Relaxed structures from a DFT study of gaseous AlF3(OMe2); name: (dimethyl ether)trifluoroaluminium

They can include metastable forms and fragments. An ion may have rearranged or come apart. Learned potentials proposed many of the starting structures.

The neutral form of AlF3(OMe2) (1 Al, 2 C, 3 F, 6 H and 1 O atoms, singlet), relaxed in ωB97X-D3(BJ):
13
pbc="F F F"
Al -0.986 -1.422 0.104
F -1.557 -1.703 -1.431
F -0.058 -2.587 0.838
F -2.012 -0.581 1.111
C -0.125 1.035 -1.039
O 0.316 -0.079 -0.238
C 1.131 0.301 0.89
H -0.751 1.705 -0.43
H 0.758 1.567 -1.42
H -0.708 0.617 -1.868
H 0.549 0.943 1.568
H 1.421 -0.627 1.397
H 2.021 0.83 0.519

The cation of AlF3(OMe2) (1 Al, 2 C, 3 F, 6 H and 1 O atoms, charge +1, doublet), relaxed in ωB97X-D3(BJ):
13
pbc="F F F"
Al -1.363 -2.482 0.129
F -1.37 -1.35 -1.072
F -2.15 -3.896 0.079
F -0.43 -1.955 1.381
C 0.226 1.351 -1.196
O 1.136 0.727 -0.323
C 0.999 0.846 1.07
H -0.306 2.184 -0.718
H 0.789 1.616 -2.107
H -0.48 0.529 -1.479
H 0.577 -0.14 1.392
H 2.022 0.888 1.485
H 0.349 1.683 1.359

The anion of AlF3(OMe2) (1 Al, 2 C, 3 F, 6 H and 1 O atoms, charge -1, doublet), relaxed in ωB97X-D3(BJ):
13
pbc="F F F"
Al 1.672 -1.555 1.407
F 0.253 -1.044 2.214
F 2.697 -0.202 1.223
F 1.221 -2.092 -0.153
C -1.569 -0.172 -0.633
O -1.099 1.127 -0.948
C 0.217 1.326 -0.459
H -2.591 -0.256 -1.036
H -0.927 -0.954 -1.079
H -1.582 -0.343 0.459
H 0.262 1.219 0.639
H 0.926 0.599 -0.894
H 0.52 2.347 -0.74

The neutral form of AlF2(OMe2) (1 Al, 2 C, 2 F, 6 H and 1 O atoms, doublet), relaxed in ωB97X-D3(BJ):
12
pbc="F F F"
Al -1.977 -0.228 -0.462
F -2.194 1.363 -0.956
F -1.709 -1.375 -1.661
C 0.402 1.157 0.677
O -0.095 -0.024 0.035
C 0.839 -1.111 -0.012
H -0.379 1.911 0.599
H 1.299 1.495 0.154
H 0.63 0.94 1.723
H 0.357 -1.917 -0.561
H 1.089 -1.427 1.004
H 1.737 -0.783 -0.54

The cation of AlF2(OMe2) (1 Al, 2 C, 2 F, 6 H and 1 O atoms, charge +1, singlet), relaxed in ωB97X-D3(BJ):
12
pbc="F F F"
Al -1.348 0.099 -1.28
F -2.07 1.545 -1.267
F -1.482 -1.287 -2.101
C 0.299 1.132 0.83
O -0.056 0.007 -0.057
C 0.751 -1.208 0.166
H -0.356 1.961 0.572
H 1.342 1.38 0.644
H 0.138 0.806 1.856
H 0.402 -1.958 -0.541
H 0.588 -1.527 1.194
H 1.793 -0.949 -0.016

The anion of AlF2(OMe2) (1 Al, 2 C, 2 F, 6 H and 1 O atoms, charge -1, singlet), relaxed in ωB97X-D3(BJ):
12
pbc="F F F"
Al -3.406 -0.443 -0.07
F -2.248 0.679 -0.732
F -2.38 -1.83 0.145
C 0.979 1.341 0.123
O 1.651 0.175 -0.31
C 0.885 -0.985 -0.028
H 1.582 2.198 -0.188
H 0.884 1.352 1.219
H -0.026 1.407 -0.309
H 1.42 -1.837 -0.452
H -0.121 -0.924 -0.454
H 0.781 -1.132 1.057
